Relaxed structures from a DFT study of an O vacancy near the interface of amorphous HfO2 on amorphous Al2O3

They can include metastable forms and reference structures, such as a clean host or a free molecule. Learned potentials proposed many of the starting structures, and made any amorphous part.

A periodic cell (Al52Hf40O157, charge +1, net moment 1 μB), relaxed in r2SCAN:
249
Lattice="11 0 0 0 11 0 0 0 23.3476" pbc="T T T"
Al 3.27 7.3 0.012
O 0.761 4.599 0.106
Hf 10.942 6.644 0.181
O 2.464 0.464 0.444
Hf 4.783 2.301 0.451
O 9.731 3.035 0.504
O 3.692 5.617 0.571
O 6.995 7.245 0.626
Hf 1.346 9.792 0.598
Hf 8.226 1.828 0.85
Hf 4.557 10.047 0.985
O 1.627 7.778 1.137
O 9.905 8.203 1.114
Hf 7.97 8.961 1.117
O 4.392 7.907 1.36
O 8.515 10.966 1.429
O 7.487 4.994 1.588
O 1.103 2.124 1.71
Hf 5.359 5.905 1.84
O 5.087 3.793 1.92
O 4.479 1.132 2.028
O 10.2 5.726 1.963
O 6.258 9.82 1.954
Hf 0.081 3.898 2.164
O 3.106 9.979 2.375
O 0.595 10.096 2.422
O 7.126 1.826 2.6
Hf 2.398 0.914 2.807
O 1.634 4.516 3.086
Hf 2.894 8.008 3.062
Hf 10.621 8.405 3.116
O 8.436 9.084 3.19
Hf 8.413 5.306 3.332
O 3.916 6.312 3.337
Hf 7.392 10.951 3.445
O 9.577 3.551 3.527
O 6.608 6.514 3.477
Hf 5.372 2.713 3.667
O 1.174 7.288 3.7
O 3.555 1.915 4.15
O 9.416 6.987 4.164
O 7.111 3.992 4.336
O 9.03 0.606 4.456
O 1.335 0.933 4.489
O 4.553 4.274 4.627
Hf 2.643 5.176 4.653
Hf 7.477 7.959 4.754
O 3.305 8.75 4.814
O 6.444 9.806 4.849
O 10.754 9.166 4.984
O 6.521 1.553 5.087
Hf 8.457 2.549 5.052
Hf 10.819 0.112 5.472
O 1.948 3.528 5.592
Hf 5.722 5.589 5.687
O 7.748 6.063 5.757
O 5.762 7.615 5.864
O 1.321 6.059 6.043
O 4.229 0.304 6.068
O 10.045 5.072 6.1
Hf 10.526 7.191 6.072
Hf 4.666 9.318 6.063
Hf 2.671 1.653 6.156
O 10.313 2.108 6.18
O 8.611 8.571 6.255
O 3.805 5.949 6.446
O 1.445 0.017 6.832
O 8.09 3.176 6.904
O 4.388 2.841 7.012
Hf 0.626 4.128 7.003
Hf 5.691 1.257 7.192
O 0.921 8.215 7.304
O 9.919 10.63 7.382
O 7.754 0.822 7.477
O 6.275 5.029 7.549
Hf 8.432 5.11 7.491
Hf 7.935 9.834 7.574
Hf 2.53 6.957 7.696
O 5.89 10.14 7.72
O 1.602 2.43 7.837
O 3.687 8.709 7.828
O 9.628 6.89 7.861
Hf 9.444 1.79 8.082
O 10.065 3.804 8.414
O 1.492 5.316 8.402
Hf 0.651 9.939 8.366
O 3.853 0.793 8.644
Hf 4.908 4.022 8.675
O 6.023 2.328 8.948
O 4.117 5.892 9.3
O 10.992 0.809 9.365
O 8.396 9.232 9.362
Hf 4.274 9.931 9.427
O 8.372 5.468 9.541
Hf 2.204 1.658 9.624
O 3.185 3.509 9.683
O 2.123 10.338 9.75
O 2.218 7.298 9.917
Hf 9.44 7.313 9.863
O 10.994 8.671 9.907
O 8.859 2.163 9.983
O 5.787 8.437 10.005
Hf 2.169 5.212 10.298
O 5.84 10.919 10.439
O 0.786 3.745 10.547
Hf 9.574 4.032 10.521
O 5.608 3.961 10.794
Hf 5.603 1.861 10.896
Hf 4.535 7.123 10.868
O 10.537 6.019 11
Hf 7.243 9.573 11.062
O 3.71 1.482 11.242
O 3.632 8.941 11.232
Hf 10.18 0.821 11.293
Hf 1.516 8.871 11.354
O 8.377 7.839 11.49
O 1.276 1.414 11.591
O 8.233 0.249 11.759
O 8.231 4.395 12.042
O 3.204 5.927 11.999
O 6.134 6.467 12.023
O 10.157 2.675 12.114
Al 6.5 4.725 12.063
O 10.97 10.088 12.092
Al 0.867 3.142 12.225
Al 2.737 1.172 12.726
O 6.462 2.039 12.713
Al 10.739 6.24 12.767
O 1.107 7.423 12.822
Al 7.483 7.292 12.971
O 6.828 9.054 12.996
O 0.647 4.745 13.087
O 2.117 10.416 13.214
Al 8.109 1.282 13.333
O 2.236 2.869 13.364
O 4.249 0.59 13.631
O 9.057 6.286 13.557
Al 2.725 6.572 13.618
O 9.814 0.69 13.675
O 6.561 4.539 13.853
Al 0.327 10.627 13.863
Al 8.353 4.488 13.965
O 3.535 8.153 13.992
Al 5.619 1.49 14.202
O 8.614 2.757 14.299
Al 3.57 9.976 14.26
O 7.014 0.418 14.536
O 4.353 5.809 14.486
Al 1.516 4.051 14.669
O 6.733 7.25 14.733
Al 6.816 9.652 14.669
O 0.853 1.149 14.895
Al 10.208 2.064 14.911
Al 4.878 7.474 15.016
Al 5.364 4.546 15.129
O 1.929 5.805 15.062
O 10.798 9.574 15.183
O 10.822 3.757 15.318
O 5.165 9.451 15.312
O 5.214 2.732 15.409
O 8.206 9.109 15.622
O 8.401 5.133 15.796
O 3.077 10.787 15.777
Al 8.18 7.229 15.886
Al 2.183 1.312 16.039
O 2.395 3.165 15.986
O 9.957 7.011 16.189
O 9.629 1.151 16.318
Al 9.309 10.353 16.325
Al 10.222 5.111 16.412
Al 0.033 8.389 16.468
O 4.274 7.289 16.681
Al 2.264 6.21 16.798
O 5.842 4.808 16.881
Al 4.338 10.267 17.007
O 1.601 7.873 17.136
Al 5.496 2.342 17.186
Al 7.629 4.558 17.327
O 0.707 5.434 17.321
O 5.31 0.667 17.396
O 7.245 2.76 17.402
O 7.313 7.089 17.477
Al 8.516 1.57 17.585
O 10.352 9.654 17.606
O 8.019 10.892 17.62
O 2.482 1.526 17.751
Al 2.527 3.359 17.779
Al 5.579 7.568 17.81
O 9.573 4.236 17.909
O 3.18 5.137 17.898
O 5.499 9.28 18.048
O 2.938 10.063 18.198
O 4.395 3.125 18.431
Al 4.894 4.927 18.447
Al 2.095 8.648 18.645
Al 6.858 10.191 18.699
O 1.156 3.498 18.947
Al 0.122 4.976 18.98
O 7.605 5.003 19.076
O 9.174 1.904 19.171
O 5.303 6.531 19.183
Al 7.954 6.863 19.238
Al 10.694 10.369 19.192
Al 2.693 0.511 19.255
O 9.695 6.706 19.281
O 7.642 8.775 19.505
O 0.853 0.609 19.569
Al 8.826 3.714 19.582
O 0.637 8.937 19.634
O 1.1 6.204 19.903
O 3.034 7.946 19.928
O 6.767 0.359 20.131
Al 0.983 2.285 20.218
Al 10.91 7.446 20.229
O 2.736 2.001 20.324
O 5.365 4.393 20.28
Al 3.956 3.222 20.434
O 10.264 4.166 20.535
O 9.491 10.609 20.478
O 3.8 10.679 20.517
Al 8.367 1.111 20.602
Al 2.654 6.364 20.75
O 7.912 2.905 20.931
Al 5.666 6.056 21.006
O 7.246 6.901 21.007
O 2.985 4.613 21.133
Al 3.946 8.931 21.128
Al 7.168 8.649 21.195
Al 5.314 0.297 21.253
O 5.072 2.23 21.441
O 5.627 9.362 21.508
Al 6.423 3.445 21.618
O 4.295 7.006 21.718
O 10.547 7.988 21.874
Al 9.864 9.676 21.948
O 0.534 2.429 21.956
Al 10.371 3.882 22.352
O 6.338 5.041 22.434
O 1.872 6.532 22.386
O 8.216 9.311 22.452
O 9.388 5.501 22.719
O 3.163 9.088 22.8
O 10.994 10.579 22.85
Al 2.522 4.738 22.902
O 5.272 0.387 23.04
O 2.974 3.026 23.25
Al 1.563 1.92 23.324
O 6.705 2.667 23.278
Al 7.722 5.732 23.319

A periodic cell (Al52Hf40O157, charge +2), relaxed in r2SCAN:
249
Lattice="11 0 0 0 11 0 0 0 23.3476" pbc="T T T"
O 6.822 2.58 0.019
O 0.845 4.601 0.106
Hf 0.026 6.67 0.156
O 9.809 3.063 0.406
O 2.463 0.396 0.483
Hf 4.84 2.266 0.49
O 3.74 5.562 0.548
O 7.375 7.274 0.614
Hf 1.331 9.735 0.566
O 10.121 8.38 1.044
Hf 8.104 9.056 1.018
Hf 4.586 9.994 0.95
O 1.733 7.734 1.126
O 4.475 7.843 1.34
Hf 8.255 2.326 1.365
O 8.46 0.333 1.468
O 7.655 4.78 1.535
O 1.133 2.117 1.691
O 6.361 9.803 1.799
Hf 5.266 5.837 1.933
O 10.27 5.803 1.945
O 5.114 3.775 1.991
O 4.508 1.125 2.061
Hf 0.145 3.92 2.077
O 3.225 9.947 2.399
O 0.734 10.081 2.447
Hf 2.338 0.831 2.808
O 7.059 1.905 2.983
O 1.631 4.516 3.103
Hf 2.899 8.018 3.061
Hf 10.646 8.381 3.121
O 8.508 9.124 3.097
O 9.434 3.384 3.202
Hf 8.435 5.311 3.323
O 6.705 6.52 3.335
O 3.912 6.304 3.362
Hf 7.402 10.92 3.355
O 1.194 7.253 3.688
Hf 5.244 2.688 3.796
O 3.452 1.893 4.16
O 9.394 7.004 4.154
O 7.156 4.111 4.416
O 1.234 0.949 4.471
O 8.895 0.575 4.557
O 4.514 4.303 4.683
Hf 2.573 5.216 4.703
Hf 7.429 7.987 4.701
O 6.357 9.827 4.704
O 3.2 8.761 4.833
O 10.744 9.177 4.957
Hf 8.302 2.539 5.107
O 6.351 1.747 5.356
Hf 10.744 0.132 5.485
O 1.891 3.559 5.604
O 5.665 7.639 5.699
Hf 5.672 5.617 5.765
O 7.669 6.194 5.842
Hf 4.596 9.35 6.037
O 4.145 0.32 6.085
O 9.955 5.074 6.055
O 1.231 6.084 6.057
Hf 10.45 7.224 6.08
Hf 2.589 1.666 6.175
O 10.227 2.132 6.171
O 8.55 8.662 6.185
O 3.741 6.001 6.457
O 1.378 0.044 6.829
O 8.049 3.203 6.966
Hf 0.551 4.145 7.01
O 4.273 2.865 7.091
Hf 5.598 1.27 7.282
O 0.849 8.25 7.302
O 9.869 10.664 7.401
Hf 8.373 5.14 7.511
O 7.686 0.847 7.578
O 6.213 5.055 7.602
Hf 7.897 9.863 7.584
Hf 2.446 7 7.71
O 5.851 10.119 7.673
O 1.529 2.448 7.849
O 3.646 8.724 7.815
O 9.565 6.926 7.853
Hf 9.395 1.82 8.103
O 10.022 3.842 8.426
O 1.464 5.313 8.392
Hf 0.602 9.973 8.383
O 3.81 0.783 8.655
Hf 4.829 4.037 8.728
O 5.97 2.37 8.998
O 4.067 5.917 9.332
O 10.966 0.83 9.381
O 8.354 9.23 9.36
Hf 4.242 9.916 9.432
Hf 2.169 1.676 9.634
O 8.347 5.494 9.559
O 3.116 3.533 9.731
O 2.092 10.34 9.758
O 2.104 7.32 9.877
Hf 9.409 7.335 9.87
O 10.937 8.713 9.908
O 8.843 2.19 10.016
O 5.772 8.442 10.008
Hf 2.095 5.259 10.31
O 5.822 10.931 10.412
O 0.731 3.765 10.548
Hf 9.551 4.053 10.541
Hf 5.591 1.865 10.933
O 5.553 3.969 10.857
Hf 4.559 7.107 10.893
O 10.53 6.051 11.005
Hf 7.222 9.591 11.065
O 3.696 1.48 11.234
O 3.607 8.91 11.211
Hf 10.165 0.843 11.313
Hf 1.49 8.877 11.335
O 8.366 7.863 11.499
O 1.264 1.436 11.598
O 8.216 0.259 11.771
O 3.173 5.971 11.987
O 10.151 2.698 12.149
O 8.219 4.413 12.071
Al 6.482 4.715 12.109
O 6.139 6.463 12.05
O 10.971 10.102 12.087
Al 0.862 3.167 12.224
Al 2.732 1.186 12.723
O 6.474 2.05 12.74
Al 10.73 6.269 12.774
O 1.092 7.452 12.836
Al 7.485 7.304 12.975
O 6.807 9.06 12.996
O 0.665 4.782 13.074
O 2.132 10.418 13.2
O 2.248 2.898 13.349
Al 8.113 1.283 13.353
O 4.264 0.595 13.607
O 9.053 6.316 13.571
Al 2.698 6.6 13.604
O 9.832 0.693 13.656
Al 0.35 10.627 13.846
O 6.563 4.517 13.894
Al 8.356 4.486 13.983
O 3.552 8.155 13.981
Al 5.626 1.483 14.209
Al 3.588 9.98 14.237
O 8.625 2.754 14.323
O 4.361 5.785 14.471
O 7.021 0.411 14.557
Al 1.546 4.077 14.656
O 6.74 7.26 14.738
Al 6.828 9.637 14.675
O 0.899 1.157 14.857
Al 10.252 2.078 14.863
Al 4.884 7.448 14.993
O 1.948 5.827 15.058
Al 5.354 4.525 15.155
O 10.829 9.574 15.172
O 10.853 3.766 15.296
O 5.172 9.448 15.314
O 5.211 2.69 15.454
O 8.232 9.101 15.616
O 8.439 5.146 15.787
O 3.128 10.814 15.76
Al 8.224 7.211 15.856
Al 2.223 1.333 16.012
O 2.423 3.181 15.972
O 10.005 7.013 16.177
O 9.694 1.132 16.256
Al 9.355 10.341 16.295
Al 10.279 5.13 16.398
Al 0.082 8.385 16.457
O 4.261 7.247 16.659
Al 2.351 6.222 16.789
O 5.869 4.84 16.881
Al 4.364 10.232 16.979
O 1.639 7.872 17.141
Al 5.535 2.281 17.21
Al 7.654 4.605 17.322
O 0.78 5.429 17.303
Al 8.546 1.605 17.445
O 7.265 2.784 17.354
O 5.411 0.587 17.498
O 7.354 7.045 17.459
O 10.392 9.659 17.588
O 8.06 10.929 17.592
O 2.583 1.531 17.722
Al 2.588 3.365 17.763
Al 5.6 7.501 17.772
O 9.628 4.287 17.896
O 3.24 5.118 17.906
O 5.503 9.208 17.993
O 2.973 10.054 18.172
O 4.475 3.103 18.442
Al 4.952 4.897 18.464
Al 2.142 8.642 18.646
Al 6.798 10.24 18.581
O 1.226 3.485 18.937
Al 0.194 4.962 18.948
O 9.219 1.96 19.016
O 7.652 4.989 19.097
Al 10.767 10.398 19.142
Al 2.773 0.502 19.222
O 5.347 6.504 19.177
Al 7.996 6.905 19.217
O 9.729 6.76 19.267
O 7.657 8.847 19.436
O 0.933 0.624 19.532
Al 8.89 3.722 19.551
O 0.682 8.963 19.632
O 1.147 6.201 19.887
O 3.084 7.932 19.924
O 6.782 0.349 20.102
Al 1.098 2.279 20.207
Al 10.964 7.452 20.207
Al 8.383 1.094 20.3
O 2.843 1.976 20.312
O 5.45 4.37 20.305
Al 4.059 3.202 20.446
O 9.562 10.726 20.44
O 10.318 4.166 20.501
O 3.858 10.646 20.485
Al 2.716 6.338 20.725
O 8.037 2.757 20.953
Al 5.77 6.037 20.999
O 7.297 6.966 20.964
O 3.042 4.582 21.112
Al 7.225 8.716 21.132
Al 4.008 8.905 21.121
Al 5.338 0.29 21.255
O 5.183 2.22 21.462
O 5.677 9.37 21.545
Al 6.563 3.381 21.672
O 4.372 6.973 21.711
O 10.626 8.033 21.85
O 0.629 2.441 21.925
Al 9.963 9.724 21.874
Al 10.466 3.892 22.301
O 6.525 5.016 22.405
O 1.932 6.513 22.359
O 8.29 9.463 22.36
O 9.516 5.517 22.672
O 3.205 9.057 22.788
O 0.054 10.648 22.801
Al 2.583 4.684 22.872
O 5.216 0.385 23.029
O 3.033 2.968 23.241
Al 1.601 1.863 23.314
Al 7.874 5.696 23.344
Al 3.331 7.264 23.342

A periodic cell (Al52Hf40O157, charge +2), relaxed in r2SCAN:
249
Lattice="11 0 0 0 11 0 0 0 23.3476" pbc="T T T"
Al 3.434 7.178 0.069
O 0.892 4.55 0.153
Hf 0.173 6.575 0.24
Hf 1.27 9.475 0.345
Hf 4.806 2.238 0.38
O 9.885 3.067 0.382
O 8.707 0.456 0.497
O 2.527 0.141 0.647
O 3.8 5.456 0.634
O 7.566 7.238 0.603
Hf 8.137 9.007 0.974
Hf 8.209 2.355 1.108
O 10.187 8.46 1.107
Hf 4.575 9.997 1.055
O 1.812 7.591 1.196
O 7.862 4.595 1.412
O 4.481 7.889 1.414
O 1.099 1.959 1.683
O 6.487 9.992 1.749
O 5.248 3.671 1.875
O 4.54 1.191 2.047
O 10.29 5.743 2.009
Hf 0.188 3.792 2.063
Hf 4.991 5.672 2.286
O 1.086 9.724 2.457
O 7.18 1.715 2.73
Hf 2.458 0.795 2.802
O 3.62 10.05 2.826
O 1.712 4.442 3.013
Hf 10.577 8.292 3.14
O 8.477 9.171 3.095
Hf 8.473 5.221 3.21
O 6.699 6.42 3.217
Hf 2.701 8.258 3.156
O 9.548 3.373 3.313
O 3.648 6.526 3.455
Hf 5.345 2.631 3.643
Hf 7.285 10.847 3.556
O 1.074 7.148 3.787
O 3.518 1.969 4.149
O 9.299 6.96 4.146
O 4.602 4.494 4.23
O 7.156 3.945 4.272
O 8.966 0.531 4.484
O 1.308 0.885 4.453
Hf 2.406 5.341 4.624
Hf 7.351 7.843 4.675
O 6.258 9.688 4.756
O 10.704 9.164 4.946
Hf 8.412 2.495 5.017
O 6.463 1.488 5.117
O 2.97 8.65 5.08
Hf 10.79 0.107 5.482
O 1.876 3.592 5.556
O 5.547 7.514 5.633
Hf 5.573 5.51 5.785
O 7.568 6.084 5.797
O 4.141 0.283 6.039
Hf 4.519 9.286 6.05
Hf 2.611 1.69 6.102
O 9.937 5.077 6.06
O 1.177 6.083 6.107
Hf 10.416 7.222 6.074
O 8.463 8.608 6.133
O 10.257 2.098 6.161
O 3.675 5.84 6.463
O 1.389 0.049 6.838
O 4.404 2.897 6.91
O 8.019 3.159 6.869
Hf 0.56 4.133 7.001
Hf 5.612 1.237 7.203
O 0.809 8.238 7.318
O 9.858 10.623 7.371
O 7.671 0.804 7.529
Hf 8.355 5.097 7.486
O 6.213 5.044 7.64
Hf 7.883 9.816 7.562
O 5.834 10.082 7.647
Hf 2.414 6.988 7.705
O 1.593 2.46 7.805
O 9.491 6.938 7.825
O 3.657 8.672 7.863
Hf 9.365 1.793 8.081
O 9.998 3.802 8.386
O 1.454 5.296 8.399
Hf 0.595 9.973 8.379
O 3.834 0.792 8.591
Hf 4.83 4.022 8.713
O 5.95 2.336 8.944
O 10.957 0.837 9.349
O 4.069 5.903 9.337
O 8.359 9.23 9.348
Hf 4.259 9.924 9.426
O 8.361 5.473 9.537
Hf 2.185 1.661 9.595
O 3.124 3.52 9.711
O 2.103 10.355 9.738
O 2.073 7.308 9.854
Hf 9.408 7.328 9.855
O 10.928 8.729 9.917
O 8.822 2.181 9.989
O 5.787 8.451 10.007
Hf 2.101 5.262 10.311
O 5.846 10.931 10.389
O 0.73 3.77 10.524
Hf 9.556 4.043 10.52
O 5.596 3.971 10.807
Hf 5.615 1.862 10.901
Hf 4.581 7.104 10.882
O 10.536 6.051 10.985
Hf 7.242 9.597 11.061
O 3.718 1.458 11.199
O 3.606 8.902 11.18
Hf 10.178 0.832 11.306
Hf 1.491 8.881 11.333
O 8.368 7.858 11.48
O 1.28 1.441 11.562
O 8.224 0.274 11.762
O 3.185 5.989 11.98
O 6.157 6.467 12.038
O 10.159 2.691 12.121
O 8.247 4.427 12.058
Al 6.51 4.715 12.086
O 10.976 10.106 12.107
Al 0.872 3.169 12.199
Al 2.742 1.199 12.701
O 6.483 2.088 12.714
Al 10.745 6.275 12.753
O 1.103 7.462 12.818
Al 7.5 7.316 12.976
O 6.844 9.082 12.998
O 0.675 4.786 13.052
O 2.138 10.439 13.196
Al 8.127 1.319 13.341
O 2.264 2.916 13.313
O 4.268 0.63 13.603
O 9.839 0.717 13.647
O 9.079 6.338 13.555
Al 2.729 6.625 13.605
O 6.584 4.557 13.877
Al 0.352 10.647 13.874
Al 8.378 4.531 13.988
O 3.563 8.192 13.965
Al 5.629 1.531 14.189
Al 3.595 10.012 14.237
O 8.645 2.795 14.306
O 7.023 0.46 14.538
O 4.381 5.841 14.455
Al 1.558 4.103 14.641
O 6.766 7.299 14.744
Al 6.848 9.687 14.674
O 0.91 1.197 14.828
Al 10.27 2.121 14.846
Al 4.901 7.506 14.99
Al 5.376 4.582 15.141
O 1.96 5.858 15.053
O 10.863 3.82 15.3
O 5.186 9.48 15.297
O 10.848 9.649 15.266
O 5.218 2.75 15.425
O 8.24 9.172 15.646
O 8.456 5.211 15.781
O 3.119 10.823 15.761
O 2.429 3.194 15.946
Al 8.238 7.288 15.876
Al 2.216 1.346 16.007
O 9.715 1.191 16.24
O 10.006 7.092 16.229
Al 10.303 5.204 16.409
Al 9.37 10.407 16.362
Al 0.074 8.465 16.573
O 4.265 7.309 16.651
Al 2.36 6.292 16.79
O 5.873 4.936 16.863
Al 4.351 10.252 16.99
Al 5.536 2.318 17.175
O 1.64 7.931 17.206
O 7.25 2.881 17.308
Al 7.652 4.716 17.324
O 0.796 5.516 17.321
O 5.404 0.623 17.446
Al 8.544 1.717 17.379
O 7.385 7.112 17.485
O 8.048 0.049 17.579
O 2.547 1.547 17.714
Al 2.584 3.389 17.735
O 10.353 9.731 17.711
Al 5.606 7.536 17.777
O 9.647 4.434 17.911
O 3.241 5.145 17.861
O 5.525 9.247 17.995
O 2.978 10.066 18.197
O 4.468 3.134 18.396
Al 4.934 4.938 18.433
Al 6.804 10.312 18.553
Al 2.125 8.678 18.737
O 9.198 2.102 18.934
O 1.248 3.553 18.921
Al 0.253 5.064 18.989
O 7.681 5.105 19.1
Al 2.723 0.51 19.228
O 5.306 6.535 19.163
Al 8.096 7.016 19.228
Al 10.681 10.433 19.34
O 7.779 9.002 19.4
O 0.886 0.667 19.545
Al 8.924 3.846 19.533
O 9.804 6.903 19.506
O 0.688 9.038 19.745
O 6.724 0.447 20.039
O 1.191 6.256 19.982
O 3.1 7.939 19.981
Al 8.278 1.282 20.176
Al 1.086 2.334 20.182
O 2.83 1.989 20.263
O 5.456 4.39 20.251
Al 4.056 3.199 20.379
O 10.37 4.195 20.489
Al 0.071 7.555 20.484
O 3.804 10.639 20.532
O 9.511 0.107 20.66
Al 2.783 6.322 20.792
O 8.013 2.889 20.876
Al 5.834 6.086 20.946
O 7.304 7.083 20.888
O 3.093 4.537 21.132
Al 7.342 8.819 21.09
Al 5.309 0.294 21.234
Al 4.052 8.894 21.156
O 5.157 2.223 21.404
O 5.743 9.412 21.472
Al 6.515 3.457 21.561
O 4.442 6.96 21.742
O 0.646 2.456 21.9
O 0.199 8.096 22.191
Al 10.548 3.908 22.283
O 6.633 5.071 22.292
O 8.47 9.394 22.331
O 2.072 6.366 22.446
Al 9.576 10.816 22.428
O 9.624 5.545 22.65
O 3.201 8.975 22.809
O 0.258 0.016 22.888
Al 2.625 4.574 22.904
O 5.158 0.347 23.017
O 6.771 2.619 23.196
O 2.948 2.799 23.245
Al 1.451 1.537 23.286
Al 7.955 5.656 23.303

A periodic cell (Al52Hf40O157, charge +2), relaxed in r2SCAN:
249
Lattice="11 0 0 0 11 0 0 0 23.3476" pbc="T T T"
Al 3.407 7.194 0.085
Hf 0.172 6.531 0.226
O 0.968 4.618 0.283
Hf 1.23 9.484 0.348
Hf 4.811 2.299 0.382
O 9.903 3.103 0.392
O 8.737 0.464 0.499
O 3.792 5.472 0.632
O 7.56 7.294 0.592
O 2.486 0.153 0.658
Hf 8.134 9.064 0.964
O 10.179 8.517 1.094
Hf 4.547 10.023 1.052
Hf 8.262 2.359 1.17
O 1.8 7.594 1.182
O 7.859 4.63 1.423
O 4.452 7.913 1.427
O 1.089 1.989 1.68
O 6.467 10.033 1.742
O 5.24 3.704 1.891
O 4.507 1.243 2.041
Hf 0.201 3.833 2.039
O 10.279 5.818 2.023
Hf 4.974 5.701 2.283
O 1.075 9.711 2.465
Hf 2.441 0.815 2.794
O 7.165 1.722 2.761
O 3.611 10.076 2.831
O 1.698 4.426 3.072
Hf 10.559 8.246 3.113
O 8.447 9.169 3.094
Hf 8.451 5.228 3.224
O 6.684 6.433 3.223
Hf 2.687 8.278 3.154
O 9.496 3.362 3.261
O 3.638 6.542 3.463
Hf 7.257 10.845 3.56
Hf 5.322 2.647 3.651
O 1.075 7.143 3.798
O 3.501 1.973 4.162
O 4.579 4.505 4.249
O 9.279 6.962 4.164
O 7.132 3.958 4.288
O 1.286 0.89 4.449
O 8.945 0.523 4.482
Hf 2.404 5.355 4.637
Hf 7.338 7.852 4.681
O 6.236 9.694 4.77
O 10.689 9.146 4.927
Hf 8.389 2.491 5.004
O 6.437 1.499 5.134
O 2.96 8.667 5.078
Hf 10.771 0.089 5.465
O 1.875 3.603 5.584
O 5.534 7.519 5.645
Hf 5.564 5.515 5.793
O 7.555 6.089 5.803
O 4.121 0.287 6.054
Hf 2.584 1.691 6.098
O 10.235 2.089 6.147
O 9.931 5.078 6.052
O 1.175 6.09 6.13
Hf 10.418 7.23 6.07
O 8.447 8.615 6.141
Hf 4.502 9.29 6.06
O 3.672 5.84 6.497
O 1.368 0.047 6.833
O 4.378 2.903 6.919
O 8.009 3.161 6.861
Hf 0.549 4.145 7.007
Hf 5.593 1.247 7.203
O 0.804 8.24 7.33
O 9.842 10.622 7.364
O 7.654 0.81 7.536
Hf 8.345 5.097 7.48
O 6.204 5.043 7.649
Hf 7.864 9.822 7.564
Hf 2.412 6.983 7.73
O 5.815 10.091 7.662
O 1.562 2.457 7.812
O 9.484 6.937 7.82
O 3.64 8.678 7.879
Hf 9.354 1.792 8.064
O 9.98 3.802 8.382
O 1.424 5.306 8.425
Hf 0.581 9.977 8.374
O 3.813 0.802 8.604
Hf 4.797 4.033 8.701
O 5.927 2.352 8.944
O 4.034 5.913 9.333
O 8.348 9.234 9.349
O 10.931 0.829 9.353
Hf 4.242 9.938 9.433
O 8.354 5.472 9.536
Hf 2.157 1.67 9.595
O 3.1 3.527 9.727
O 2.083 10.357 9.745
Hf 9.403 7.326 9.844
O 2.071 7.313 9.896
O 10.917 8.731 9.921
O 8.814 2.178 9.987
O 5.767 8.457 10.023
Hf 2.059 5.257 10.336
O 5.833 10.94 10.399
O 0.703 3.729 10.509
Hf 9.533 4.033 10.509
O 5.565 3.983 10.809
Hf 5.582 1.874 10.893
Hf 4.543 7.113 10.881
O 10.548 6.039 10.961
Hf 7.23 9.598 11.058
O 3.691 1.452 11.202
O 3.591 8.92 11.2
Hf 10.149 0.829 11.3
Hf 1.471 8.894 11.338
O 8.357 7.851 11.466
O 1.25 1.419 11.563
O 8.203 0.283 11.766
O 8.215 4.415 12.048
O 3.181 5.973 11.992
O 10.137 2.679 12.146
Al 6.481 4.733 12.076
O 6.134 6.487 12.052
O 10.926 10.099 12.123
Al 0.851 3.146 12.188
Al 2.709 1.171 12.689
O 6.446 2.079 12.714
Al 10.741 6.263 12.73
O 1.088 7.457 12.825
O 0.71 4.787 13.004
Al 7.504 7.324 12.969
O 6.887 9.098 13.013
O 2.097 10.411 13.183
O 2.238 2.882 13.313
Al 8.087 1.31 13.351
O 9.08 6.318 13.522
O 4.228 0.607 13.598
Al 2.695 6.608 13.602
O 9.781 0.695 13.694
O 6.556 4.556 13.87
Al 0.294 10.619 13.891
Al 8.353 4.531 13.962
O 3.538 8.166 13.965
Al 5.59 1.512 14.175
Al 3.562 9.982 14.203
O 8.606 2.794 14.325
O 6.977 0.453 14.547
O 4.358 5.825 14.472
Al 1.546 4.071 14.613
Al 6.838 9.675 14.699
O 0.873 1.167 14.835
Al 10.236 2.099 14.833
O 6.772 7.361 14.756
Al 4.877 7.494 14.996
Al 5.354 4.558 15.135
O 1.921 5.824 15.057
O 10.845 3.811 15.223
O 5.154 9.462 15.284
O 10.803 9.645 15.307
O 5.187 2.718 15.434
O 3.078 10.779 15.731
O 8.401 5.265 15.752
O 8.174 9.276 15.815
O 2.388 3.152 15.939
Al 8.194 7.324 15.941
Al 2.197 1.306 15.99
O 9.715 1.241 16.317
O 9.959 7.081 16.276
Al 10.23 5.113 16.382
Al 9.359 10.482 16.496
Al 0.04 8.451 16.601
O 4.217 7.288 16.651
O 5.869 4.945 16.844
Al 2.313 6.246 16.772
Al 4.303 10.188 16.936
Al 5.549 2.237 17.164
O 1.609 7.867 17.215
O 7.191 2.833 17.329
Al 7.632 4.624 17.261
O 5.453 0.524 17.419
O 0.683 5.438 17.358
Al 8.808 2.153 17.472
O 7.319 7.203 17.504
O 9.447 3.93 17.58
O 2.654 1.495 17.685
Al 2.673 3.313 17.708
O 3.218 5.095 17.812
Al 5.55 7.503 17.797
O 10.397 9.739 17.761
O 8.166 0.217 17.92
O 5.434 9.204 17.975
O 2.965 10.045 18.165
O 4.5 3.108 18.379
Al 4.936 4.905 18.401
Al 6.643 10.352 18.47
Al 2.21 8.609 18.718
O 1.374 3.475 18.928
O 7.871 5.206 18.96
Al 0.585 5.036 19.072
Al 2.812 0.484 19.228
O 9.098 2.182 19.214
O 5.253 6.473 19.168
Al 8.106 7.104 19.195
O 7.644 9.082 19.397
Al 10.866 10.372 19.364
O 0.989 0.674 19.544
O 9.792 7.173 19.533
Al 8.96 3.937 19.597
Al 8.36 0.703 19.672
O 0.862 9.03 19.783
O 1.328 6.369 19.921
O 6.676 0.451 20.041
O 3.244 7.962 19.952
Al 1.206 2.301 20.229
O 5.643 4.346 20.199
O 2.947 1.977 20.291
O 10.479 4.425 20.323
Al 4.185 3.202 20.404
Al 0.127 7.596 20.501
O 3.885 10.639 20.501
O 9.627 10.924 20.574
Al 2.904 6.376 20.801
O 7.282 7.081 20.843
Al 5.833 6.065 20.965
O 3.213 4.573 21.095
Al 7.313 8.818 21.101
Al 4.088 8.921 21.188
Al 5.35 0.321 21.277
O 8.412 3.418 21.273
O 5.29 2.264 21.436
O 5.755 9.433 21.593
Al 6.691 3.491 21.651
O 0.552 2.538 21.849
O 4.47 6.986 21.767
Al 10.116 3.828 22.079
O 0.225 8.105 22.203
O 8.452 9.435 22.31
O 6.529 5.117 22.386
O 2.087 6.364 22.399
Al 9.574 10.839 22.388
O 9.584 5.559 22.642
O 0.258 0.059 22.846
O 3.183 8.991 22.805
Al 2.615 4.594 22.888
O 5.103 0.401 23.035
O 2.935 2.805 23.18
Al 1.399 1.586 23.276
O 6.815 2.615 23.264
Al 7.918 5.696 23.324
